Relaxed structures from a DFT study of Co at the Σ9 (114)[1-10] symmetric tilt grain boundary in fcc Rh

They can include metastable forms and reference structures, such as a clean host or a free molecule. Learned potentials proposed many of the starting structures, and made any amorphous part.

A slab (CoRh215, net moment 11.4 μB), relaxed in r2SCAN with the first 32 atoms held:
216
Lattice="10.7498 0 0 5.3749 11.4019 0 0 0 37.09" pbc="T T F"
Rh 3.36 7.096 17.914
Rh 6.048 7.096 17.914
Rh 8.735 7.096 17.914
Rh 11.423 7.096 17.914
Rh 2.017 0.627 18.522
Rh 4.704 0.627 18.522
Rh 7.391 0.627 18.522
Rh 10.079 0.627 18.522
Rh 4.704 5.004 19.015
Rh 7.391 5.004 19.015
Rh 10.079 5.004 19.015
Rh 12.767 5.004 19.015
Rh 4.704 8.548 19.587
Rh 7.391 8.548 19.587
Rh 10.079 8.548 19.587
Rh 12.767 8.548 19.587
Rh 3.36 2.859 19.709
Rh 6.048 2.859 19.709
Rh 8.735 2.859 19.709
Rh 11.423 2.859 19.709
Rh 6.048 10.693 20.263
Rh 8.735 10.693 20.263
Rh 11.423 10.693 20.263
Rh 14.11 10.693 20.263
Rh 3.36 6.315 20.772
Rh 6.048 6.315 20.772
Rh 8.735 6.315 20.772
Rh 11.423 6.315 20.772
Rh 2.017 1.376 21.355
Rh 4.704 1.376 21.355
Rh 7.391 1.376 21.355
Rh 10.079 1.376 21.355
Rh 3.361 5.946 6.498
Rh 6.048 5.946 6.498
Rh 8.736 5.946 6.498
Rh 11.423 5.946 6.498
Rh 3.36 3.238 7.383
Rh 6.048 3.238 7.383
Rh 8.735 3.238 7.383
Rh 11.423 3.238 7.383
Rh 4.704 7.884 7.695
Rh 7.391 7.884 7.695
Rh 10.079 7.884 7.695
Rh 12.766 7.884 7.695
Rh 2.016 0.885 7.955
Rh 4.704 0.885 7.955
Rh 7.391 0.885 7.955
Rh 10.078 0.885 7.955
Rh 4.705 5.326 8.581
Rh 7.392 5.326 8.581
Rh 10.079 5.326 8.581
Rh 12.767 5.326 8.581
Rh 6.048 9.922 8.885
Rh 8.736 9.922 8.885
Rh 11.423 9.922 8.885
Rh 14.111 9.922 8.885
Rh 2.017 2.854 9.572
Rh 4.705 2.854 9.572
Rh 7.392 2.854 9.572
Rh 10.079 2.854 9.573
Rh 6.049 7.318 9.897
Rh 8.736 7.318 9.897
Rh 11.424 7.318 9.897
Rh 14.111 7.318 9.897
Rh 2.017 0.31 10.415
Rh 4.705 0.31 10.415
Rh 7.392 0.31 10.415
Rh 10.079 0.31 10.415
Rh 3.361 4.776 10.81
Rh 6.048 4.776 10.81
Rh 8.736 4.776 10.81
Rh 11.423 4.776 10.81
Rh 4.705 9.212 11.216
Rh 7.393 9.212 11.216
Rh 10.08 9.212 11.216
Rh 12.767 9.212 11.216
Rh 3.361 2.223 11.752
Rh 6.048 2.223 11.752
Rh 8.736 2.223 11.752
Rh 11.423 2.223 11.752
Rh 4.705 6.691 12.118
Rh 7.392 6.691 12.118
Rh 10.079 6.691 12.118
Rh 12.767 6.691 12.119
Rh 6.048 11.081 12.632
Rh 8.736 11.081 12.632
Rh 11.423 11.081 12.632
Rh 14.11 11.081 12.632
Rh 2.017 4.149 13.04
Rh 4.705 4.149 13.04
Rh 7.392 4.149 13.04
Rh 10.079 4.149 13.04
Rh 6.048 8.592 13.503
Rh 8.736 8.592 13.503
Rh 11.423 8.592 13.503
Rh 14.111 8.592 13.503
Rh 2.017 1.558 13.975
Rh 4.704 1.558 13.975
Rh 7.392 1.558 13.975
Rh 10.079 1.558 13.975
Rh 3.36 6.081 14.351
Rh 6.048 6.081 14.351
Rh 8.735 6.081 14.351
Rh 11.422 6.081 14.351
Rh 7.393 10.46 14.943
Rh 10.08 10.46 14.944
Rh 12.767 10.46 14.944
Rh 15.455 10.46 14.944
Rh 3.361 3.476 15.217
Rh 6.048 3.476 15.217
Rh 8.736 3.476 15.217
Rh 11.423 3.476 15.217
Rh 4.704 7.988 15.782
Rh 7.392 7.989 15.782
Rh 10.079 7.989 15.782
Rh 12.766 7.989 15.782
Rh 0.673 0.943 16.234
Rh 3.361 0.943 16.233
Rh 6.048 0.943 16.233
Rh 8.735 0.943 16.233
Rh 4.704 5.369 16.478
Rh 7.391 5.368 16.478
Rh 10.079 5.369 16.478
Rh 12.766 5.368 16.478
Rh 2.017 2.935 17.415
Rh 4.705 2.935 17.415
Rh 7.392 2.934 17.415
Rh 10.08 2.935 17.415
Rh 6.047 9.837 17.382
Rh 8.736 9.837 17.382
Rh 11.422 9.837 17.381
Rh 14.109 9.837 17.381
Rh 2.016 4.141 21.918
Rh 4.704 4.138 21.911
Rh 7.391 4.139 21.917
Rh 10.078 4.138 21.91
Rh 6.045 8.63 21.88
Rh 8.738 8.629 21.88
Rh 11.423 8.629 21.875
Rh 14.11 8.629 21.875
Rh 6.047 11.063 22.809
Rh 8.735 11.063 22.809
Rh 11.423 11.061 22.81
Rh 14.108 11.061 22.809
Rh 4.702 6.645 23.066
Rh 7.391 6.649 23.067
Rh 10.08 6.645 23.066
Rh 12.766 6.646 23.07
Rh 3.359 2.28 23.47
Rh 6.048 2.279 23.474
Rh 8.735 2.278 23.474
Rh 11.423 2.28 23.469
Rh 4.703 9.168 24.076
Rh 7.391 9.17 24.075
Rh 10.08 9.168 24.076
Rh 12.766 9.167 24.079
Rh 6.049 4.753 24.347
Rh 8.735 4.753 24.347
Rh 3.364 4.75 24.352
Rh 11.42 4.75 24.352
Rh 2.016 0.367 24.934
Rh 4.707 0.364 24.937
Rh 7.391 0.361 24.94
Rh 10.076 0.364 24.937
Rh 6.047 7.271 25.339
Rh 8.735 7.271 25.339
Rh 11.423 7.269 25.34
Rh 14.109 7.269 25.341
Rh 4.705 2.876 25.749
Rh 10.078 2.876 25.748
Rh 2.016 2.876 25.75
Rh 7.391 2.873 25.752
Rh 6.048 9.847 26.268
Rh 8.734 9.847 26.268
Rh 11.431 9.849 26.277
Rh 14.101 9.848 26.277
Rh 4.704 5.378 26.631
Rh 7.391 5.375 26.629
Rh 10.078 5.378 26.631
Rh 12.766 5.372 26.627
Rh 0.671 0.96 27.145
Rh 3.362 0.96 27.145
Rh 6.059 0.945 27.161
Rh 8.723 0.945 27.161
Rh 4.698 7.896 27.564
Rh 7.39 7.893 27.564
Rh 10.083 7.895 27.564
Rh 12.765 7.915 27.569
Rh 3.361 3.464 27.979
Rh 6.048 3.463 27.98
Rh 8.734 3.463 27.98
Rh 11.421 3.464 27.979
Co 12.767 10.433 28.493
Rh 7.392 10.462 28.474
Rh 10.098 10.461 28.464
Rh 15.435 10.462 28.464
Rh 3.357 6.042 28.918
Rh 6.046 6.046 28.924
Rh 8.737 6.046 28.924
Rh 11.426 6.042 28.918
Rh 2.017 1.622 29.422
Rh 4.706 1.622 29.419
Rh 7.392 1.599 29.416
Rh 10.078 1.622 29.419
Rh 6.045 8.574 29.722
Rh 8.738 8.574 29.722
Rh 11.443 8.597 29.712
Rh 14.091 8.598 29.713
Rh 2.017 4.145 30.096
Rh 4.705 4.147 30.094
Rh 7.392 4.148 30.09
Rh 10.078 4.147 30.094
Rh 6.043 11.099 30.582
Rh 8.74 11.099 30.582
Rh 11.448 11.09 30.555
Rh 14.085 11.091 30.555

A slab (CoRh215, net moment 11.2 μB), relaxed in r2SCAN with the first 32 atoms held:
216
Lattice="10.7498 0 0 5.3749 11.4019 0 0 0 37.09" pbc="T T F"
Rh 3.36 7.096 17.914
Rh 6.048 7.096 17.914
Rh 8.735 7.096 17.914
Rh 11.423 7.096 17.914
Rh 2.017 0.627 18.522
Rh 4.704 0.627 18.522
Rh 7.391 0.627 18.522
Rh 10.079 0.627 18.522
Rh 4.704 5.004 19.015
Rh 7.391 5.004 19.015
Rh 10.079 5.004 19.015
Rh 12.767 5.004 19.015
Rh 4.704 8.548 19.587
Rh 7.391 8.548 19.587
Rh 10.079 8.548 19.587
Rh 12.767 8.548 19.587
Rh 3.36 2.859 19.709
Rh 6.048 2.859 19.709
Rh 8.735 2.859 19.709
Rh 11.423 2.859 19.709
Rh 6.048 10.693 20.263
Rh 8.735 10.693 20.263
Rh 11.423 10.693 20.263
Rh 14.11 10.693 20.263
Rh 3.36 6.315 20.772
Rh 6.048 6.315 20.772
Rh 8.735 6.315 20.772
Rh 11.423 6.315 20.772
Rh 2.017 1.376 21.355
Rh 4.704 1.376 21.355
Rh 7.391 1.376 21.355
Rh 10.079 1.376 21.355
Rh 3.329 5.893 6.529
Rh 6.042 5.922 6.5
Rh 8.743 5.922 6.5
Rh 11.455 5.892 6.529
Rh 3.347 3.287 7.376
Rh 6.052 3.257 7.381
Rh 8.731 3.256 7.381
Rh 11.436 3.287 7.376
Rh 12.767 7.837 7.717
Rh 4.699 7.874 7.7
Rh 7.391 7.874 7.697
Rh 10.084 7.874 7.7
Rh 2.017 0.902 7.954
Rh 4.698 0.901 7.959
Rh 7.391 0.898 7.955
Rh 10.085 0.902 7.959
Rh 4.686 5.335 8.596
Rh 7.392 5.333 8.587
Rh 10.098 5.335 8.597
Co 12.766 5.301 8.57
Rh 6.048 9.913 8.894
Rh 8.737 9.913 8.895
Rh 11.422 9.924 8.885
Rh 14.112 9.924 8.885
Rh 2.017 2.874 9.561
Rh 4.7 2.862 9.578
Rh 7.392 2.859 9.577
Rh 10.084 2.862 9.578
Rh 6.047 7.315 9.902
Rh 8.737 7.315 9.902
Rh 11.432 7.304 9.895
Rh 14.102 7.304 9.895
Rh 2.017 0.304 10.41
Rh 4.705 0.311 10.411
Rh 7.392 0.308 10.412
Rh 10.079 0.311 10.411
Rh 3.353 4.782 10.806
Rh 6.047 4.777 10.819
Rh 8.736 4.777 10.819
Rh 11.431 4.782 10.806
Rh 4.707 9.213 11.221
Rh 7.393 9.215 11.217
Rh 10.079 9.213 11.221
Rh 12.767 9.21 11.207
Rh 3.357 2.224 11.748
Rh 11.427 2.224 11.749
Rh 6.046 2.223 11.753
Rh 8.737 2.223 11.753
Rh 4.703 6.693 12.12
Rh 7.392 6.694 12.121
Rh 10.08 6.693 12.121
Rh 12.767 6.689 12.12
Rh 6.045 11.079 12.63
Rh 8.738 11.079 12.63
Rh 11.424 11.082 12.632
Rh 14.11 11.082 12.633
Rh 2.017 4.148 13.038
Rh 4.704 4.149 13.041
Rh 7.392 4.149 13.042
Rh 10.08 4.149 13.041
Rh 6.049 8.592 13.506
Rh 8.735 8.592 13.506
Rh 11.424 8.592 13.501
Rh 14.11 8.592 13.501
Rh 2.017 1.557 13.97
Rh 4.703 1.556 13.974
Rh 7.392 1.559 13.973
Rh 10.08 1.555 13.974
Rh 3.36 6.08 14.352
Rh 6.048 6.083 14.352
Rh 8.734 6.082 14.352
Rh 11.422 6.08 14.352
Rh 7.392 10.461 14.943
Rh 10.08 10.46 14.945
Rh 12.767 10.461 14.942
Rh 15.454 10.46 14.945
Rh 3.36 3.475 15.218
Rh 6.044 3.478 15.212
Rh 8.739 3.478 15.213
Rh 11.423 3.475 15.218
Rh 4.704 7.989 15.783
Rh 7.391 7.99 15.785
Rh 10.079 7.989 15.783
Rh 12.766 7.99 15.783
Rh 0.674 0.943 16.233
Rh 3.36 0.943 16.233
Rh 6.048 0.944 16.233
Rh 8.735 0.944 16.233
Rh 4.704 5.368 16.479
Rh 7.391 5.368 16.479
Rh 10.079 5.369 16.479
Rh 12.766 5.368 16.479
Rh 2.017 2.934 17.415
Rh 4.706 2.934 17.414
Rh 7.391 2.934 17.411
Rh 10.078 2.934 17.415
Rh 6.047 9.838 17.384
Rh 8.735 9.838 17.383
Rh 11.422 9.838 17.381
Rh 14.109 9.838 17.381
Rh 2.016 4.139 21.918
Rh 4.703 4.139 21.917
Rh 7.391 4.139 21.918
Rh 10.078 4.139 21.917
Rh 6.048 8.629 21.876
Rh 8.735 8.629 21.876
Rh 11.423 8.629 21.876
Rh 14.11 8.629 21.876
Rh 6.047 11.062 22.809
Rh 8.735 11.062 22.809
Rh 11.422 11.061 22.809
Rh 14.11 11.062 22.809
Rh 4.704 6.648 23.067
Rh 7.391 6.648 23.067
Rh 10.079 6.648 23.067
Rh 12.766 6.648 23.067
Rh 3.36 2.279 23.474
Rh 6.048 2.279 23.474
Rh 8.735 2.279 23.474
Rh 11.422 2.279 23.474
Rh 4.704 9.17 24.077
Rh 7.391 9.169 24.077
Rh 10.079 9.169 24.077
Rh 12.766 9.17 24.077
Rh 3.361 4.753 24.35
Rh 6.048 4.753 24.35
Rh 8.735 4.753 24.35
Rh 11.423 4.753 24.35
Rh 2.016 0.363 24.935
Rh 4.704 0.363 24.935
Rh 7.391 0.363 24.935
Rh 10.079 0.363 24.935
Rh 6.048 7.27 25.341
Rh 8.735 7.27 25.341
Rh 11.422 7.27 25.341
Rh 14.11 7.27 25.341
Rh 2.016 2.875 25.753
Rh 4.704 2.875 25.753
Rh 7.391 2.875 25.753
Rh 10.079 2.875 25.753
Rh 6.047 9.843 26.273
Rh 8.735 9.843 26.273
Rh 11.422 9.843 26.273
Rh 14.11 9.843 26.273
Rh 4.704 5.375 26.63
Rh 7.391 5.375 26.63
Rh 10.078 5.375 26.63
Rh 12.766 5.375 26.63
Rh 0.673 0.959 27.148
Rh 3.36 0.959 27.149
Rh 6.048 0.959 27.149
Rh 8.735 0.959 27.149
Rh 4.703 7.888 27.569
Rh 7.39 7.888 27.569
Rh 10.078 7.888 27.569
Rh 12.765 7.888 27.569
Rh 3.36 3.464 27.985
Rh 6.047 3.464 27.985
Rh 8.735 3.464 27.985
Rh 11.422 3.464 27.985
Rh 7.392 10.46 28.475
Rh 10.079 10.46 28.475
Rh 12.767 10.46 28.475
Rh 15.454 10.46 28.475
Rh 3.36 6.038 28.926
Rh 6.048 6.038 28.926
Rh 8.735 6.038 28.926
Rh 11.423 6.038 28.926
Rh 2.017 1.624 29.428
Rh 4.705 1.624 29.428
Rh 7.392 1.624 29.428
Rh 10.079 1.624 29.428
Rh 6.048 8.568 29.725
Rh 8.736 8.568 29.725
Rh 11.423 8.568 29.725
Rh 14.11 8.568 29.725
Rh 2.017 4.142 30.103
Rh 4.704 4.142 30.103
Rh 7.391 4.142 30.103
Rh 10.079 4.142 30.103
Rh 6.048 11.108 30.59
Rh 8.735 11.108 30.59
Rh 11.423 11.108 30.59
Rh 14.11 11.108 30.59

A slab (CoRh215, net moment 8.2 μB), relaxed in r2SCAN with the first 32 atoms held:
216
Lattice="10.7498 0 0 5.3749 11.4019 0 0 0 37.09" pbc="T T F"
Rh 3.36 7.096 17.914
Rh 6.048 7.096 17.914
Rh 8.735 7.096 17.914
Rh 11.423 7.096 17.914
Rh 2.017 0.627 18.522
Rh 4.704 0.627 18.522
Rh 7.391 0.627 18.522
Rh 10.079 0.627 18.522
Rh 4.704 5.004 19.015
Rh 7.391 5.004 19.015
Rh 10.079 5.004 19.015
Rh 12.767 5.004 19.015
Rh 4.704 8.548 19.587
Rh 7.391 8.548 19.587
Rh 10.079 8.548 19.587
Rh 12.767 8.548 19.587
Rh 3.36 2.859 19.709
Rh 6.048 2.859 19.709
Rh 8.735 2.859 19.709
Rh 11.423 2.859 19.709
Rh 6.048 10.693 20.263
Rh 8.735 10.693 20.263
Rh 11.423 10.693 20.263
Rh 14.11 10.693 20.263
Rh 3.36 6.315 20.772
Rh 6.048 6.315 20.772
Rh 8.735 6.315 20.772
Rh 11.423 6.315 20.772
Rh 2.017 1.376 21.355
Rh 4.704 1.376 21.355
Rh 7.391 1.376 21.355
Rh 10.079 1.376 21.355
Rh 3.361 5.946 6.498
Rh 6.048 5.946 6.498
Rh 8.736 5.946 6.498
Rh 11.423 5.946 6.498
Rh 3.36 3.239 7.383
Rh 6.048 3.239 7.383
Rh 8.735 3.239 7.383
Rh 11.423 3.239 7.383
Rh 4.704 7.884 7.695
Rh 7.391 7.884 7.695
Rh 10.079 7.884 7.695
Rh 12.766 7.884 7.695
Rh 2.017 0.885 7.955
Rh 4.704 0.885 7.955
Rh 7.391 0.885 7.955
Rh 10.079 0.885 7.955
Rh 4.705 5.325 8.581
Rh 7.392 5.325 8.581
Rh 10.08 5.325 8.581
Rh 12.767 5.325 8.581
Rh 6.048 9.922 8.885
Rh 8.736 9.922 8.885
Rh 11.423 9.922 8.885
Rh 14.111 9.922 8.885
Rh 2.017 2.854 9.572
Rh 4.705 2.854 9.573
Rh 7.392 2.854 9.573
Rh 10.079 2.854 9.573
Rh 6.049 7.318 9.897
Rh 8.736 7.318 9.897
Rh 11.423 7.318 9.897
Rh 14.111 7.318 9.897
Rh 2.017 0.31 10.415
Rh 4.705 0.31 10.415
Rh 7.392 0.31 10.415
Rh 10.079 0.31 10.415
Rh 3.361 4.776 10.81
Rh 6.048 4.776 10.81
Rh 8.736 4.776 10.81
Rh 11.423 4.776 10.81
Rh 4.705 9.211 11.216
Rh 7.393 9.211 11.216
Rh 10.08 9.211 11.216
Rh 12.767 9.211 11.216
Rh 3.361 2.223 11.752
Rh 6.048 2.222 11.752
Rh 8.736 2.223 11.752
Rh 11.423 2.223 11.752
Rh 4.705 6.691 12.118
Rh 7.392 6.691 12.118
Rh 10.079 6.691 12.118
Rh 12.767 6.691 12.118
Rh 6.048 11.08 12.632
Rh 8.736 11.08 12.632
Rh 11.423 11.08 12.632
Rh 14.11 11.08 12.632
Rh 2.017 4.149 13.04
Rh 4.705 4.149 13.04
Rh 7.392 4.149 13.04
Rh 10.079 4.149 13.04
Rh 6.048 8.592 13.503
Rh 8.736 8.592 13.503
Rh 11.423 8.592 13.503
Rh 14.111 8.592 13.503
Rh 2.017 1.558 13.975
Rh 4.704 1.558 13.975
Rh 7.392 1.558 13.975
Rh 10.079 1.558 13.975
Rh 3.36 6.081 14.351
Rh 6.048 6.081 14.351
Rh 8.735 6.081 14.351
Rh 11.422 6.081 14.351
Rh 7.393 10.46 14.943
Rh 10.08 10.46 14.944
Rh 12.767 10.46 14.944
Rh 15.455 10.46 14.944
Rh 3.361 3.476 15.217
Rh 6.048 3.476 15.217
Rh 8.736 3.476 15.217
Rh 11.423 3.476 15.217
Rh 4.704 7.988 15.782
Rh 7.391 7.988 15.782
Rh 10.079 7.988 15.782
Rh 12.766 7.988 15.782
Rh 0.673 0.943 16.234
Rh 3.361 0.943 16.233
Rh 6.048 0.943 16.233
Rh 8.736 0.943 16.233
Rh 4.704 5.368 16.478
Rh 7.391 5.368 16.478
Rh 10.079 5.368 16.478
Rh 12.766 5.368 16.478
Rh 2.017 2.934 17.415
Rh 4.705 2.934 17.415
Rh 7.392 2.934 17.415
Rh 10.079 2.934 17.415
Rh 6.047 9.837 17.381
Rh 8.735 9.837 17.381
Rh 11.422 9.836 17.381
Rh 14.109 9.837 17.381
Rh 2.016 4.14 21.917
Rh 4.704 4.138 21.915
Rh 7.391 4.138 21.921
Rh 10.077 4.138 21.915
Rh 6.048 8.629 21.875
Rh 8.735 8.629 21.875
Rh 11.422 8.629 21.875
Rh 14.11 8.629 21.875
Rh 6.048 11.061 22.809
Rh 8.733 11.061 22.81
Rh 11.422 11.061 22.809
Rh 14.11 11.061 22.809
Rh 4.704 6.647 23.067
Rh 7.391 6.647 23.066
Rh 10.078 6.647 23.067
Rh 12.766 6.649 23.067
Rh 3.359 2.278 23.472
Rh 6.046 2.278 23.478
Rh 8.736 2.278 23.477
Rh 11.423 2.278 23.471
Rh 4.703 9.169 24.075
Rh 7.391 9.171 24.077
Rh 10.079 9.169 24.076
Rh 12.766 9.169 24.077
Rh 3.361 4.752 24.35
Rh 11.423 4.752 24.349
Rh 6.049 4.755 24.351
Rh 8.734 4.755 24.35
Rh 2.016 0.361 24.941
Rh 4.703 0.361 24.936
Rh 7.391 0.363 24.935
Rh 10.08 0.361 24.936
Rh 6.05 7.269 25.34
Rh 8.733 7.269 25.34
Rh 11.422 7.269 25.342
Rh 14.11 7.27 25.342
Rh 2.016 2.875 25.743
Rh 4.708 2.874 25.743
Rh 10.073 2.874 25.742
Rh 7.391 2.876 25.758
Rh 6.046 9.836 26.274
Rh 8.736 9.836 26.274
Rh 11.423 9.844 26.272
Rh 14.109 9.844 26.271
Rh 4.702 5.374 26.629
Rh 7.391 5.375 26.637
Rh 10.08 5.374 26.63
Rh 12.766 5.373 26.633
Rh 6.047 0.961 27.148
Rh 8.735 0.96 27.148
Rh 0.674 0.961 27.153
Rh 3.358 0.961 27.153
Rh 4.703 7.893 27.566
Rh 7.39 7.887 27.574
Rh 10.078 7.892 27.566
Rh 12.765 7.887 27.573
Rh 3.355 3.461 27.987
Rh 6.037 3.468 27.987
Rh 8.745 3.468 27.987
Rh 11.427 3.46 27.986
Rh 7.392 10.451 28.477
Rh 10.079 10.463 28.476
Rh 12.766 10.459 28.474
Rh 15.454 10.463 28.475
Rh 3.353 6.033 28.921
Rh 6.038 6.038 28.928
Rh 8.745 6.038 28.928
Rh 11.43 6.032 28.922
Rh 2.017 1.638 29.427
Rh 4.705 1.625 29.423
Rh 7.392 1.627 29.424
Rh 10.079 1.625 29.423
Rh 6.043 8.568 29.726
Rh 8.74 8.567 29.726
Rh 11.424 8.571 29.727
Rh 14.109 8.571 29.727
Co 2.014 4.164 29.994
Rh 4.702 4.14 30.105
Rh 7.391 4.145 30.101
Rh 10.082 4.139 30.104
Rh 6.048 11.112 30.591
Rh 8.735 11.112 30.591
Rh 11.423 11.114 30.589
Rh 14.11 11.114 30.589
